Relaxed structures: LiLuS2

One point defect at a time was put into LiLuS2: Li vacancy; S vacancy; O interstitial. The perfect cell has 28 atoms. Its lattice was held, and the atoms relaxed.

LiLuS2 (R-3m), relaxed in r2SCAN:
{"group": "R-3m", "cell": {"a": 3.818, "c": 18.437}, "sites": [["Li", "3a", 0, 0, 0], ["Lu", "3b", 0, 0, 0.5], ["S", "6c", 0, 0, 0.2487]]}

LiLuS2 (R-3m), relaxed in r2SCAN+D3(BJ):
{"group": "R-3m", "cell": {"a": 3.794, "c": 18.226}, "sites": [["Li", "3a", 0, 0, 0], ["Lu", "3b", 0, 0, 0.5], ["S", "6c", 0, 0, 0.2496]]}

A neutral Li vacancy in LiLuS2 (R-3m), 28-atom cell, relaxed in r2SCAN:
{"group": "R-3", "cell": {"a": 10.101, "c": 18.437}, "sites": [["Li", "18f", 0.0509, 0.2438, 0.667], ["Lu", "3b", 0, 0, 0.5], ["Lu", "18f", 0.0476, 0.2364, 0.164], ["S", "6c", 0, 0, 0.2472], ["S", "18f", 0.0487, 0.2379, 0.4179], ["S", "18f", 0.0493, 0.2444, 0.9147]]}

A neutral Li vacancy in LiLuS2 (R-3m), 28-atom cell, relaxed in PBEsol:
{"group": "R-3", "cell": {"a": 9.991, "c": 18.171}, "sites": [["Li", "18f", 0.0507, 0.8079, 0.6672], ["Lu", "3b", 0, 0, 0.5], ["Lu", "18f", 0.0474, 0.8109, 0.1641], ["S", "6c", 0, 0, 0.2484], ["S", "18f", 0.049, 0.8053, 0.9157], ["S", "18f", 0.049, 0.811, 0.4169]]}

A neutral Li vacancy in LiLuS2 (R-3m), 28-atom cell, relaxed in r2SCAN+D3(BJ):
{"group": "R-3", "cell": {"a": 10.037, "c": 18.226}, "sites": [["Li", "18f", 0.0505, 0.8077, 0.667], ["Lu", "3b", 0, 0, 0.5], ["Lu", "18f", 0.0475, 0.8111, 0.1639], ["S", "6c", 0, 0, 0.2482], ["S", "18f", 0.0489, 0.8109, 0.417], ["S", "18f", 0.0491, 0.8051, 0.9157]]}

A neutral S vacancy in LiLuS2 (R-3m), 28-atom cell, relaxed in r2SCAN:
{"group": "R3", "cell": {"a": 10.101, "c": 18.437}, "sites": [["Li", "3a", 0, 0, 0.0004], ["Li", "9b", 0.0489, 0.2466, 0.6643], ["Li", "9b", 0.1413, 0.7134, 0.0001], ["Lu", "3a", 0, 0, 0.5002], ["Lu", "9b", 0.0494, 0.239, 0.1671], ["Lu", "9b", 0.1472, 0.7132, 0.5001], ["S", "3a", 0, 0, 0.2488], ["S", "9b", 0.0483, 0.24, 0.9162], ["S", "9b", 0.0494, 0.2406, 0.4183], ["S", "9b", 0.1413, 0.7116, 0.2489], ["S", "9b", 0.1428, 0.7171, 0.7518]]}

A neutral S vacancy in LiLuS2 (R-3m), 28-atom cell, relaxed in PBEsol:
{"group": "R3", "cell": {"a": 9.991, "c": 18.171}, "sites": [["Li", "3a", 0, 0, 0.9997], ["Li", "9b", 0.0476, 0.8089, 0.6666], ["Li", "9b", 0.1401, 0.4257, 0.0015], ["Lu", "3a", 0, 0, 0.5006], ["Lu", "9b", 0.0469, 0.8125, 0.1664], ["Lu", "9b", 0.1435, 0.4279, 0.4996], ["S", "3a", 0, 0, 0.7502], ["S", "9b", 0.0449, 0.8082, 0.4171], ["S", "9b", 0.0501, 0.8093, 0.916], ["S", "9b", 0.142, 0.4271, 0.7498], ["S", "9b", 0.1421, 0.4261, 0.2496]]}

A neutral S vacancy in LiLuS2 (R-3m), 28-atom cell, relaxed in r2SCAN+D3(BJ):
{"group": "R3", "cell": {"a": 10.037, "c": 18.226}, "sites": [["Li", "3a", 0, 0, 0.9997], ["Li", "9b", 0.0473, 0.8084, 0.6666], ["Li", "9b", 0.1373, 0.4223, 0.0022], ["Lu", "3a", 0, 0, 0.5], ["Lu", "9b", 0.0465, 0.8141, 0.1668], ["Lu", "9b", 0.1438, 0.4277, 0.4995], ["S", "3a", 0, 0, 0.7503], ["S", "9b", 0.0447, 0.8079, 0.4168], ["S", "9b", 0.0504, 0.8095, 0.9158], ["S", "9b", 0.1418, 0.4268, 0.7496], ["S", "9b", 0.1422, 0.4261, 0.2494]]}

A neutral O interstitial in LiLuS2 (R-3m), 28-atom cell, relaxed in r2SCAN:
29
Lattice="-3.8177 -4.4083 -6.1457 -1.9089 5.5104 -6.1457 5.7266 -1.1021 -6.1457" pbc="T T T"
O 1.999 2.23 -14.031
S -0.042 -0.092 -13.874
Li 1.935 0.965 -12.46
Li -0.016 -2.249 -12.326
Li -1.941 1.054 -12.309
Li 1.895 -5.317 -12.225
S 3.781 2.281 -10.856
S 1.929 -1.159 -10.757
S -1.926 -1.141 -10.779
S -3.831 2.196 -10.786
S -0.037 2.166 -10.763
S 0.04 -4.341 -10.664
Lu 3.792 0.126 -9.397
Lu -3.826 -0.008 -9.283
Lu 0.011 -0.046 -9.278
Lu 1.876 3.328 -9.278
Lu -1.922 -3.319 -9.227
Lu -1.933 3.224 -9.198
Lu 1.994 -3.296 -9.094
S -3.846 -2.176 -7.776
S 1.902 1.099 -7.77
S -0.032 -2.229 -7.707
S -1.867 0.981 -7.745
S -0.053 4.384 -7.732
S 3.602 -1.665 -7.429
Li -1.947 -1.151 -6.193
Li 0.041 2.214 -6.242
Li 1.592 -1.193 -6.068
S -0.045 -0.054 -4.553

A neutral O interstitial in LiLuS2 (R-3m), 28-atom cell, relaxed in PBEsol:
29
Lattice="-3.7763 -4.3605 -6.0569 -1.8882 5.4506 -6.0569 5.6645 -1.0901 -6.0569" pbc="T T T"
O 1.989 2.196 -13.786
S -0.042 -0.095 -13.656
Li -0.01 -2.233 -12.151
Li 1.893 0.947 -12.235
Li 1.874 -5.25 -12.056
Li -1.918 1.047 -12.136
S 3.738 2.275 -10.729
S 1.899 -1.155 -10.636
S -1.906 -1.129 -10.645
S -0.032 2.141 -10.62
S -3.786 2.183 -10.644
S 0.042 -4.298 -10.525
Lu 3.753 0.129 -9.298
Lu -1.899 -3.28 -9.096
Lu -3.782 -0.002 -9.149
Lu 0.012 -0.05 -9.148
Lu -1.912 3.196 -9.057
Lu 1.858 3.293 -9.137
Lu 1.98 -3.252 -8.954
S -3.811 -2.156 -7.659
S -0.037 -2.205 -7.579
S -1.842 0.967 -7.617
S 1.9 1.059 -7.642
S -0.049 4.338 -7.599
S 3.524 -1.626 -7.339
Li -1.925 -1.145 -6.111
Li 0.034 2.169 -6.147
Li 1.585 -1.165 -5.959
S -0.042 -0.053 -4.511

A neutral O interstitial in LiLuS2 (R-3m), 28-atom cell, relaxed in r2SCAN+D3(BJ):
29
Lattice="-3.7937 -4.3806 -6.0755 -1.8969 5.4758 -6.0755 5.6906 -1.0952 -6.0755" pbc="T T T"
O 1.978 2.193 -13.851
S -0.049 -0.096 -13.701
Li 1.908 0.947 -12.29
Li -0.019 -2.237 -12.187
Li -1.927 1.052 -12.172
Li 1.901 -5.295 -12.097
S 3.755 2.268 -10.752
S 1.915 -1.154 -10.653
S -1.917 -1.132 -10.674
S -3.807 2.187 -10.679
S -0.039 2.155 -10.659
S 0.035 -4.313 -10.562
Lu 3.768 0.125 -9.294
Lu -3.804 -0.004 -9.176
Lu 0.009 -0.044 -9.175
Lu 1.86 3.307 -9.174
Lu -1.912 -3.294 -9.121
Lu -1.925 3.212 -9.089
Lu 1.976 -3.277 -8.992
S -3.825 -2.162 -7.671
S 1.889 1.089 -7.665
S -0.029 -2.213 -7.603
S -1.854 0.974 -7.641
S -0.053 4.36 -7.627
S 3.603 -1.662 -7.335
Li 0.03 2.187 -6.164
Li -1.929 -1.143 -6.121
Li 1.608 -1.15 -6.004
S -0.043 -0.048 -4.522
